Relaxed structures: Ir on Ga2AsSb(110)

The contact is strained to fit the semiconductor's face, in one or more orientations, and the learned potential PET-MAD chose the terminations. DFT then relaxed each cell, with the semiconductor's middle held.

A periodic cell with two interfaces (As24Ga54Ir90Sb28), relaxed in r2SCAN:
196
Lattice="-8.3514 0 0 -4.1757 -11.8105 0 4.1502 5.6091 40.7114" pbc="T T T"
Sb -10.439 -10.334 1.044
Sb -6.264 -10.334 1.044
Ga -8.351 -6.008 1.044
Ga -4.176 -6.008 1.044
Sb -6.264 -4.429 1.044
Sb -2.088 -4.429 1.044
Ga -4.176 -0.103 1.044
Ga 0 -0.103 1.044
Ga -10.439 -8.755 3.132
Ga -6.264 -8.755 3.132
As -8.351 -7.381 3.132
As -4.176 -7.381 3.132
Ga -6.264 -2.85 3.132
Ga -2.088 -2.85 3.132
As -8.351 -1.476 3.132
As -4.176 -1.476 3.132
Sb -10.439 -10.334 5.22
Sb -6.264 -10.334 5.22
Ga -8.351 -6.008 5.22
Ga -4.176 -6.008 5.22
Sb -6.264 -4.429 5.22
Sb -2.088 -4.429 5.22
Ga -4.176 -0.103 5.22
Ga 0 -0.103 5.22
Ga -10.439 -8.728 7.301
Ga -6.263 -8.703 7.274
As -8.348 -7.349 7.316
As -4.178 -7.349 7.316
Ga -2.087 -2.871 7.306
As -8.362 -1.503 7.285
As -4.165 -1.503 7.287
Ga -6.263 -2.888 7.367
Sb -10.438 -10.449 9.278
Ga -4.093 -0.065 9.303
Ga -0.08 -0.066 9.301
Sb -6.262 -10.238 9.367
Ga -8.325 -5.989 9.425
Ga -4.198 -5.989 9.424
Sb -2.086 -4.467 9.393
Sb -6.262 -4.378 9.56
Ga -10.434 -8.851 11.273
Ga -2.087 -2.75 11.329
As -4.119 -1.361 11.398
As -0.052 -1.363 11.395
Ga -6.258 -8.723 11.507
As -8.421 -7.447 11.47
As -4.096 -7.447 11.468
Ga -6.261 -2.671 11.589
Sb -10.44 -9.832 13.789
Sb -6.264 -5.566 13.802
Sb -2.087 -3.811 13.811
Ga -0.411 -0.853 13.833
Ga -3.76 -0.849 13.836
Sb -2.087 1.62 13.773
Ga -8.935 -7.079 13.903
Ga -3.588 -7.073 13.898
Ga -6.261 -2.572 13.985
Ir -2.084 -1.733 15.584
Ir -9.033 -8.795 15.801
Ir -3.495 -8.792 15.795
Ir -2.087 -6.4 15.806
Ir -6.262 -8.778 15.94
Ir -7.636 -6.414 15.897
Ir -4.887 -6.413 15.893
Ir -3.499 -4.065 15.949
Ir -0.672 -4.068 15.947
Ir -7.653 -1.702 15.871
Ir -4.873 -1.701 15.874
Ir -6.264 0.625 15.947
Ir -3.483 0.668 15.864
Ir -0.688 0.668 15.858
Ir -6.263 -4.078 15.96
Ir -9.069 -7.217 18.082
Ir -6.263 -7.212 18.113
Ir -3.461 -7.217 18.081
Ir -7.666 -4.856 18.13
Ir -4.866 -4.854 18.13
Ir -2.09 -4.86 18.096
Ir -6.263 -2.475 18.12
Ir -3.484 -2.484 18.082
Ir -0.691 -2.482 18.08
Ir -4.864 -0.131 18.099
Ir -2.09 -0.148 18.056
Ir 0.685 -0.133 18.097
Ir -6.268 2.241 18.082
Ir -3.497 2.25 18.081
Ir -0.677 2.253 18.077
Ir -7.671 -7.986 20.273
Ir -4.873 -7.984 20.277
Ir -2.097 -7.991 20.293
Ir -9.066 -5.63 20.3
Ir -6.271 -5.631 20.342
Ir -3.477 -5.629 20.296
Ir -7.675 -3.266 20.296
Ir -4.872 -3.266 20.296
Ir -2.093 -3.259 20.279
Ir -6.271 -0.885 20.298
Ir -3.477 -0.907 20.279
Ir -0.715 -0.904 20.276
Ir -4.869 1.465 20.277
Ir -2.098 1.455 20.279
Ir 0.676 1.466 20.278
Ir -7.677 -6.408 22.52
Ir -4.874 -6.412 22.522
Ir -2.1 -6.401 22.516
Ir -6.275 -4.024 22.509
Ir -3.501 -4.046 22.507
Ir -0.7 -4.045 22.509
Ir -7.661 -1.68 22.507
Ir -4.889 -1.677 22.504
Ir -2.098 -1.69 22.488
Ir -6.278 0.682 22.5
Ir -3.505 0.686 22.489
Ir -0.694 0.686 22.484
Ir -2.102 3.042 22.472
Ir -4.894 3.053 22.498
Ir 0.695 3.051 22.497
Ir -2.106 -0.105 24.642
Ir -9.096 -7.183 24.735
Ir -6.284 -7.199 24.687
Ir -3.473 -7.182 24.732
Ir -7.68 -4.824 24.702
Ir -4.883 -4.823 24.699
Ir -2.103 -4.816 24.691
Ir -3.504 -2.453 24.699
Ir -0.712 -2.451 24.702
Ir -6.28 -2.447 24.728
Ir -4.883 -0.094 24.697
Ir 0.667 -0.096 24.695
Ir -3.513 2.277 24.673
Ir -0.701 2.281 24.676
Ir 2.07 2.275 24.694
Ir -6.287 -5.633 26.833
Ir -4.876 1.479 26.843
Ir -2.111 1.482 26.834
Ir 0.656 1.481 26.841
Ir -7.657 -7.973 26.924
Ir -4.917 -7.973 26.919
Ir -3.511 -5.594 26.931
Ir -0.709 -5.597 26.94
Ir -2.109 -3.23 26.858
Ir -3.502 -0.882 26.899
Ir -0.718 -0.882 26.9
Ir -7.689 -3.246 26.981
Ir -4.886 -3.247 26.98
Ir -6.288 -0.859 26.985
Ir -2.106 -7.99 27.196
Ga -2.108 2.957 28.83
Ga -3.784 -7.103 28.946
Ga -4.794 -1.516 28.896
Ga 0.574 -1.506 28.9
Ga -8.784 -7.104 28.952
Sb -2.113 -4.643 29.027
Sb -6.29 -4.27 29.001
Sb -2.111 -0.03 28.98
Sb 2.066 1.797 28.985
Ga -2.108 2.884 31.229
Ga -2.105 -3.116 31.259
As -4.269 -1.838 31.327
As 0.056 -1.837 31.331
As -4.245 4.206 31.392
As 0.027 4.209 31.388
Ga -6.282 -3.243 31.511
Ga 2.066 2.831 31.474
Sb -2.109 1.229 33.295
Sb -2.11 -4.649 33.387
Ga -4.168 -0.392 33.397
Ga -0.049 -0.391 33.398
Sb 2.067 1.129 33.421
Ga -8.447 -6.272 33.457
Ga -4.126 -6.273 33.455
Sb -6.286 -4.842 33.501
Ga -6.289 -3.146 35.492
Ga -2.113 -3.146 35.492
As -4.201 -1.772 35.492
As -0.025 -1.772 35.492
Ga -2.113 2.759 35.492
Ga 2.062 2.759 35.492
As -4.201 4.133 35.492
As -0.025 4.133 35.492
Ga -8.377 -6.304 37.58
Ga -4.201 -6.304 37.58
Sb -6.289 -4.725 37.58
Sb -2.113 -4.725 37.58
Ga -4.201 -0.399 37.58
Ga -0.025 -0.399 37.58
Sb -2.113 1.18 37.58
Sb 2.062 1.18 37.58
Ga -6.289 -3.146 39.667
Ga -2.113 -3.146 39.667
As -4.201 -1.772 39.667
As -0.025 -1.772 39.667
Ga -2.113 2.759 39.667
Ga 2.062 2.759 39.667
As -4.201 4.133 39.667
As -0.025 4.133 39.667

A periodic cell with two interfaces (As24Ga52Ir89Sb28), relaxed in r2SCAN:
193
Lattice="8.3514 0 0 0 11.8105 0 2.3081 -3.3638 40.4776" pbc="T T T"
Sb 2.088 1.476 1.044
Sb 6.264 1.476 1.044
Ga 4.176 5.803 1.044
Ga 8.351 5.803 1.044
Sb 2.088 7.381 1.044
Sb 6.264 7.381 1.044
Ga 4.176 11.708 1.044
Ga 8.351 11.708 1.044
Ga 2.088 3.055 3.132
Ga 6.264 3.055 3.132
As 4.176 4.429 3.132
As 8.351 4.429 3.132
Ga 2.088 8.96 3.132
Ga 6.264 8.96 3.132
As 4.176 10.334 3.132
As 8.351 10.334 3.132
Ga 4.176 -0.103 5.22
Ga 8.351 -0.103 5.22
Sb 2.088 1.476 5.22
Sb 6.264 1.476 5.22
Ga 4.176 5.803 5.22
Ga 8.351 5.803 5.22
Sb 2.088 7.381 5.22
Sb 6.264 7.381 5.22
As 4.175 4.361 7.232
As 8.323 4.386 7.279
Ga 2.079 9.019 7.279
Ga 6.275 9.016 7.284
As 4.176 10.362 7.333
As 8.352 10.386 7.327
Ga 2.07 3.003 7.35
Ga 6.252 2.969 7.367
Ga 4.201 5.814 9.19
Ga 8.328 5.909 9.226
Sb 2.107 7.365 9.285
Sb 6.223 7.453 9.361
Ga 4.133 -0.199 9.534
Ga 8.343 -0.182 9.53
Sb 2.083 1.417 9.488
Sb 6.234 1.392 9.527
As 8.422 4.445 11.211
Ga 2.332 3.31 11.263
Ga 6.154 3.324 11.297
As 4.235 4.842 11.381
Ga 2.016 8.773 11.466
Ga 6.116 8.936 11.545
As 8.312 10.2 11.606
As 3.948 10.288 11.747
Ga 8.534 5.183 13.498
Sb 2.563 7.341 13.821
Sb 2.512 2.822 13.908
Sb 6.215 2.829 13.94
Sb 6.151 7.368 13.861
Ir 3.254 -0.815 14.031
Ga 8.761 -0.817 14.014
Ga 5.744 -0.793 14.283
Ir 4.351 1.317 15.245
Ir 1.86 5.104 15.262
Ir 6.883 5.11 15.271
Ir 4.344 8.901 15.313
Ir 1.611 0.993 15.405
Ir 7.212 0.993 15.388
Ir 1.596 9.119 15.421
Ir 7.205 9.122 15.423
Ga 4.374 5.091 15.573
Ir 8.575 3.111 16.641
Ir 3.037 -0.841 16.701
Ir 8.569 7.053 16.652
Ir 5.818 -0.838 16.816
Ir 8.577 -0.827 16.803
Ir 2.989 3.087 16.774
Ir 5.806 3.068 16.764
Ir 2.988 7.092 16.777
Ir 5.799 7.114 16.766
Ir 1.59 5.081 17.959
Ir 7.2 5.079 17.973
Ir 1.617 1.138 18.077
Ir 7.186 1.138 18.071
Ir 4.399 1.15 18.053
Ir 4.404 5.08 18.103
Ir 1.623 9.03 18.095
Ir 4.393 9.019 18.08
Ir 7.18 9.029 18.101
Ir 3.014 -0.818 19.429
Ir 8.578 -0.819 19.421
Ir 3.006 3.115 19.413
Ir 5.794 3.113 19.405
Ir 8.578 3.099 19.382
Ir 2.997 7.036 19.422
Ir 5.799 7.038 19.416
Ir 8.577 7.052 19.358
Ir 5.777 -0.824 19.456
Ir 1.61 5.077 20.726
Ir 7.19 5.078 20.716
Ir 1.614 1.147 20.761
Ir 7.178 1.144 20.762
Ir 4.395 1.155 20.762
Ir 4.397 5.078 20.782
Ir 1.612 9.013 20.767
Ir 4.395 9.004 20.768
Ir 7.182 9.017 20.772
Ir 8.571 3.105 22.047
Ir 3.013 -0.826 22.081
Ir 5.779 -0.825 22.079
Ir 8.579 -0.833 22.077
Ir 3.001 3.124 22.077
Ir 5.794 3.125 22.076
Ir 3.003 7.039 22.064
Ir 5.79 7.04 22.063
Ir 8.571 7.055 22.07
Ir 1.628 1.125 23.425
Ir 7.17 1.125 23.425
Ir 4.4 1.157 23.446
Ir 1.611 5.09 23.404
Ir 7.188 5.089 23.399
Ir 1.63 9.018 23.443
Ir 7.166 9.02 23.444
Ir 4.397 5.088 23.455
Ir 4.401 9.004 23.492
Ir 3.025 -0.846 24.746
Ir 8.572 3.072 24.723
Ir 5.767 -0.844 24.755
Ir 8.573 -0.833 24.752
Ir 3.005 3.118 24.794
Ir 5.793 3.12 24.789
Ir 3.011 7.057 24.757
Ir 5.788 7.056 24.754
Ir 8.573 7.102 24.772
Ir 1.618 1.101 26.033
Ir 7.179 1.102 26.034
Ir 1.542 5.095 26.022
Ir 7.252 5.095 26.022
Ir 4.4 1.197 26.175
Ir 1.587 9.069 26.176
Ir 7.212 9.073 26.178
Ir 4.397 4.986 26.332
Ir 4.402 8.941 26.282
Ga 2.915 6.787 27.294
Ga 5.881 6.789 27.292
Ir 2.976 -0.839 27.399
Ir 5.819 -0.838 27.403
Ir 2.555 3.108 27.398
Ir 6.238 3.106 27.395
Ir 8.574 7.032 27.413
Ir 8.572 -0.575 27.451
Sb 8.572 4.271 28.347
Ga 1.952 1.064 28.688
Ga 6.835 1.065 28.693
Ir 2.433 8.582 28.787
Ir 6.361 8.579 28.79
Sb 4.397 4.03 28.88
Sb 8.573 -2.168 29.443
Sb 4.397 -1.707 29.469
Ga 8.573 5.748 30.732
As 2.349 7.129 30.798
As 6.445 7.126 30.799
Ga 4.396 5.712 31.008
As 2.218 1.016 31.222
As 6.575 1.018 31.225
Ga 8.572 -0.398 31.497
Ga 4.397 -0.119 31.486
Sb 8.573 4.196 33.005
Sb 4.396 4.067 33.094
Ga 2.337 8.224 33.093
Ga 6.456 8.225 33.093
Ga 2.246 2.542 33.2
Ga 6.547 2.543 33.202
Sb 4.396 -1.984 33.272
Sb 8.573 -2.101 33.373
Ga 4.396 -0.309 35.258
Ga 8.572 -0.309 35.258
As 2.308 1.065 35.258
As 6.484 1.065 35.258
Ga 4.396 5.597 35.258
Ga 8.572 5.597 35.258
As 2.308 6.971 35.258
As 6.484 6.971 35.258
Sb 4.396 -1.888 37.346
Sb 8.572 -1.888 37.346
Ga 2.308 2.439 37.346
Ga 6.484 2.439 37.346
Sb 4.396 4.018 37.346
Sb 8.572 4.018 37.346
Ga 2.308 8.344 37.346
Ga 6.484 8.344 37.346
Ga 4.396 -0.309 39.434
Ga 8.572 -0.309 39.434
As 2.308 1.065 39.434
As 6.484 1.065 39.434
Ga 4.396 5.597 39.434
Ga 8.572 5.597 39.434
As 2.308 6.971 39.434
As 6.484 6.971 39.434

A periodic cell with two interfaces (As18Ga39Ir69Sb18), relaxed in r2SCAN:
144
Lattice="0 5.9053 0 -12.5271 0 0 -3.0799 -2.6724 38.5578" pbc="T T T"
Sb -10.439 1.476 1.044
Sb -6.264 1.476 1.044
Sb -2.088 1.476 1.044
Ga -12.527 5.803 1.044
Ga -8.351 5.803 1.044
Ga -4.176 5.803 1.044
Ga -10.439 3.055 3.132
Ga -6.264 3.055 3.132
Ga -2.088 3.055 3.132
As -12.527 4.429 3.132
As -8.351 4.429 3.132
As -4.176 4.429 3.132
Ga -12.527 -0.103 5.22
Ga -8.351 -0.103 5.22
Ga -4.176 -0.103 5.22
Sb -10.439 1.476 5.22
Sb -6.264 1.476 5.22
Sb -2.088 1.476 5.22
Ga -2.08 3.14 7.214
As -4.176 4.383 7.244
Ga -10.464 3.137 7.27
As -8.355 4.436 7.349
As -12.553 4.478 7.261
Ga -6.269 2.981 7.42
Ga -12.654 0.089 9.212
Ga -4.024 -0.266 9.346
Sb -10.507 1.565 9.331
Sb -2.188 1.672 9.326
Ga -8.535 -0.233 9.54
Sb -6.218 1.204 9.457
As -12.543 4.805 11.416
Ga -11.568 2.542 11.524
Ga -3.314 -0.808 11.699
Ga -9.457 -0.759 11.822
Ga -5.048 1.452 11.832
Ga -2.087 2.419 11.845
As -6.014 4.12 11.916
As -8.467 2.441 11.988
Ir -4.092 3.245 13.344
Ir -1.538 4.43 13.335
Ir -11.482 -0.29 13.476
Ir -2.823 0.866 13.629
Ir -12.816 2.028 13.615
Ir -10.293 3.208 13.597
Ir -7.798 4.418 13.619
Ir -5.294 -0.272 13.657
Ir -9.051 0.853 13.705
Ir -6.597 2.063 13.678
Ir -13.468 0.247 15.443
Ir -2.156 2.682 15.444
Ir -12.191 3.833 15.445
Ir -9.723 -0.918 15.53
Ir -3.426 -0.916 15.481
Ir -7.185 0.288 15.538
Ir -10.96 1.446 15.475
Ir -4.652 1.501 15.506
Ir -5.915 3.826 15.543
Ir -8.448 2.664 15.556
Ir -11.588 -0.312 17.393
Ir -5.297 -0.289 17.403
Ir -9.071 0.864 17.421
Ir -2.788 0.893 17.381
Ir -12.826 2.056 17.374
Ir -6.564 2.057 17.43
Ir -10.336 3.222 17.433
Ir -4.047 3.257 17.431
Ir -7.811 4.421 17.437
Ir -1.555 4.424 17.404
Ir -9.688 -0.895 19.348
Ir -3.399 -0.871 19.342
Ir -13.431 0.291 19.35
Ir -10.963 1.465 19.332
Ir -4.675 1.475 19.333
Ir -2.179 2.649 19.337
Ir -5.932 3.835 19.339
Ir -7.171 0.289 19.352
Ir -8.477 2.639 19.352
Ir -12.21 3.815 19.351
Ir -4.043 3.258 21.247
Ir -11.568 -0.301 21.289
Ir -5.309 -0.289 21.267
Ir -9.082 0.874 21.289
Ir -2.791 0.883 21.265
Ir -6.592 2.045 21.264
Ir -12.815 2.06 21.294
Ir -10.319 3.242 21.282
Ir -14.056 4.427 21.304
Ir -7.822 4.425 21.256
Ir -5.958 3.784 23.127
Ir -9.7 -0.875 23.2
Ir -3.406 -0.914 23.175
Ir -13.439 0.283 23.22
Ir -7.214 0.264 23.186
Ir -10.94 1.473 23.21
Ir -4.62 1.497 23.158
Ir -8.447 2.667 23.192
Ir -2.174 2.677 23.202
Ir -12.211 3.85 23.224
Ir -5.277 -0.334 24.888
Ir -6.53 2.01 25.009
Ir -2.777 0.848 25.07
Ir -9.052 0.917 25.135
Ir -12.892 2.13 25.056
Ir -4.085 3.229 25.109
Ir -10.354 3.261 25.09
Ir -7.759 -1.503 25.225
Ir -11.575 -0.244 25.171
Sb -13.757 -0.656 26.574
Ga -4.739 1.209 26.699
Ga -2.224 2.731 26.762
Ga -11.269 1.824 26.859
Ga -8.088 2.348 26.898
Sb -5.705 -1.722 27.025
Sb -9.663 -0.884 26.958
Ga -5.103 0.607 29.039
Ga -13.573 0.313 29.096
As -7.427 1.731 29.233
As -2.888 1.942 29.204
As -11.445 1.605 29.277
Ga -9.395 0.285 29.417
Sb -5.137 -1.102 31.125
Sb -13.506 -1.171 31.235
Ga -11.479 3.113 31.278
Ga -7.208 3.149 31.266
Ga -3.042 3.193 31.3
Sb -9.349 -1.326 31.374
Ga -13.519 0.383 33.338
Ga -9.344 0.383 33.338
Ga -5.168 0.383 33.338
As -11.431 1.757 33.338
As -7.256 1.757 33.338
As -3.08 1.757 33.338
Sb -13.519 -1.196 35.426
Sb -9.344 -1.196 35.426
Sb -5.168 -1.196 35.426
Ga -11.431 3.13 35.426
Ga -7.256 3.13 35.426
Ga -3.08 3.13 35.426
Ga -13.519 0.383 37.514
Ga -9.344 0.383 37.514
Ga -5.168 0.383 37.514
As -11.431 1.757 37.514
As -7.256 1.757 37.514
As -3.08 1.757 37.514

A periodic cell with two interfaces (As24Ga52Ir89Sb28), relaxed in r2SCAN:
193
Lattice="8.3514 0 0 0 11.8105 0 -0.2336 -4.6507 40.631" pbc="T T T"
Ga 0 -0.103 1.044
Ga 4.176 -0.103 1.044
Sb 2.088 1.476 1.044
Sb 6.264 1.476 1.044
Ga 0 5.803 1.044
Ga 4.176 5.803 1.044
Sb 2.088 7.381 1.044
Sb 6.264 7.381 1.044
Ga 2.088 3.055 3.132
Ga 6.264 3.055 3.132
As 0 4.429 3.132
As 4.176 4.429 3.132
Ga 2.088 8.96 3.132
Ga 6.264 8.96 3.132
As 0 10.334 3.132
As 4.176 10.334 3.132
Ga 0 -0.103 5.22
Ga 4.176 -0.103 5.22
Sb 2.088 1.476 5.22
Sb 6.264 1.476 5.22
Ga 0 5.803 5.22
Ga 4.176 5.803 5.22
Sb 2.088 7.381 5.22
Sb 6.264 7.381 5.22
Ga 2.103 3.05 7.328
Ga 6.285 3.082 7.307
As 0.024 4.446 7.319
As 4.183 4.423 7.298
Ga 2.074 8.923 7.346
Ga 6.229 8.943 7.325
As -0.019 10.308 7.269
As 4.152 10.318 7.276
Ga 0.005 -0.005 9.234
Ga 4.25 -0.163 9.36
Sb 2.139 1.452 9.417
Sb 6.247 1.512 9.395
Ga 4.134 5.731 9.422
Ga -0.051 5.803 9.431
Sb 6.208 7.335 9.422
Sb 2.089 7.344 9.477
As 0.148 10.286 11.162
Ga 1.819 3.094 11.441
Ga 6.323 9.029 11.4
Ga 2.406 9.16 11.353
Ga 6.071 3.032 11.54
As 8.131 4.484 11.54
As 4.392 -1.219 11.551
As 3.977 4.397 11.555
Ga 0.016 -0.833 13.429
Sb 5.604 1.554 13.848
Sb 1.281 2.097 13.936
Sb 7.006 7.919 13.915
Sb 2.63 8.429 13.937
Ga 4.091 5.007 14.032
Ga 8.264 5.054 14.055
Ir 7.769 0.558 15.281
Ir 6.008 5.747 15.333
Ir 0.416 9.53 15.327
Ir 3.349 1.614 15.376
Ir 6.952 3.167 15.399
Ir 2.156 4.324 15.354
Ir 1.205 6.894 15.39
Ir 4.893 8.417 15.377
Ga 4.111 -0.883 15.495
Ir 6.442 -1.496 16.675
Ir 1.746 -0.24 16.68
Ir 0.883 2.377 16.73
Ir 4.589 3.725 16.651
Ir 3.59 6.343 16.657
Ir 7.291 7.699 16.728
Ir 5.542 1.143 16.771
Ir -0.097 5.042 16.766
Ir 2.655 8.943 16.755
Ir 7.818 0.417 18.029
Ir 3.188 1.758 18.03
Ir 2.256 4.348 18.027
Ir 5.917 5.726 18.027
Ir 5.003 8.319 18.028
Ir 0.378 9.65 18.034
Ir 4.095 -0.868 18.073
Ir 6.89 3.071 18.06
Ir 1.302 6.992 18.062
Ir 6.404 -1.529 19.368
Ir 1.783 -0.213 19.369
Ir 5.499 1.087 19.393
Ir 0.868 2.399 19.384
Ir 4.569 3.721 19.36
Ir -0.078 5.039 19.378
Ir 3.615 6.347 19.361
Ir 7.329 7.67 19.379
Ir 2.681 8.988 19.38
Ir 0.382 -2.185 20.735
Ir 7.808 0.447 20.735
Ir 6.889 3.06 20.737
Ir 2.242 4.386 20.726
Ir 5.948 5.68 20.714
Ir 1.29 7.016 20.739
Ir 5.011 8.319 20.733
Ir 4.1 -0.863 20.762
Ir 3.165 1.745 20.754
Ir 6.427 -1.535 22.037
Ir 1.769 -0.211 22.04
Ir 0.845 2.419 22.049
Ir 4.558 3.735 22.04
Ir -0.085 5.029 22.037
Ir 3.62 6.347 22.017
Ir 7.332 7.657 22.05
Ir 2.712 8.967 22.04
Ir 5.486 1.091 22.054
Ir 0.395 -2.191 23.39
Ir 4.101 -0.863 23.417
Ir 7.8 0.438 23.404
Ir 3.159 1.759 23.426
Ir 6.863 3.08 23.396
Ir 2.222 4.38 23.393
Ir 5.941 5.69 23.391
Ir 1.321 7.008 23.401
Ir 5.029 8.298 23.393
Ir 2.726 -2.83 24.747
Ir 6.41 -1.525 24.716
Ir 1.8 -0.233 24.731
Ir 0.833 2.39 24.737
Ir -0.077 5.06 24.738
Ir 3.638 6.341 24.711
Ir 7.329 7.642 24.73
Ir 5.471 1.127 24.751
Ir 4.548 3.721 24.752
Ir 0.403 -2.213 26.037
Ir 7.804 0.404 26.017
Ir 6.838 3.098 26.046
Ir 2.217 4.358 26.033
Ir 5.065 8.362 26.027
Ir 4.131 -0.862 26.129
Ir 3.14 1.754 26.125
Ir 5.984 5.716 26.125
Ir 1.262 7.007 26.083
Ga 3.45 6.411 27.274
Ir 2.816 -2.875 27.389
Ir 6.484 -1.487 27.405
Ir 1.717 -0.263 27.401
Ir 5.562 1.125 27.438
Ir 0.667 2.281 27.445
Ir 4.487 3.837 27.422
Ir 7.343 7.703 27.441
Ir -0.023 4.961 27.451
Ga 3.636 0.438 28.74
Ga 7.82 0.386 28.714
Sb 0.721 -2.487 28.831
Sb 2.199 3.783 28.786
Ir 5.396 6.167 28.774
Sb 6.67 3.233 28.855
Sb 4.971 -3.044 28.958
Ga 7.863 6.367 29.415
As 4.419 5.738 31.078
Ga 5.704 -1.562 31.174
As 3.618 -0.194 31.202
As 7.777 -0.112 31.225
Ga 1.465 -1.505 31.309
Ga 2.257 4.496 31.329
Ga 6.323 4.216 31.407
As 0.039 5.627 31.603
Sb 1.926 -3.183 33.28
Sb 6.042 -3.115 33.283
Ga 3.851 1.098 33.321
Ga 8.075 1.16 33.339
Sb 1.853 2.745 33.271
Ga 4.072 7.017 33.252
Sb 5.971 2.634 33.403
Ga 8.151 7.174 33.468
Ga 1.854 -1.596 35.411
Ga 6.03 -1.596 35.411
As 3.942 -0.221 35.411
As 8.118 -0.221 35.411
Ga 1.854 4.31 35.411
Ga 6.03 4.31 35.411
As 3.942 5.684 35.411
As 8.118 5.684 35.411
Sb 1.854 -3.174 37.499
Sb 6.03 -3.174 37.499
Ga 3.942 1.152 37.499
Ga 8.118 1.152 37.499
Sb 1.854 2.731 37.499
Sb 6.03 2.731 37.499
Ga 3.942 7.057 37.499
Ga 8.118 7.057 37.499
Ga 1.854 -1.596 39.587
Ga 6.03 -1.596 39.587
As 3.942 -0.221 39.587
As 8.118 -0.221 39.587
Ga 1.854 4.31 39.587
Ga 6.03 4.31 39.587
As 3.942 5.684 39.587
As 8.118 5.684 39.587
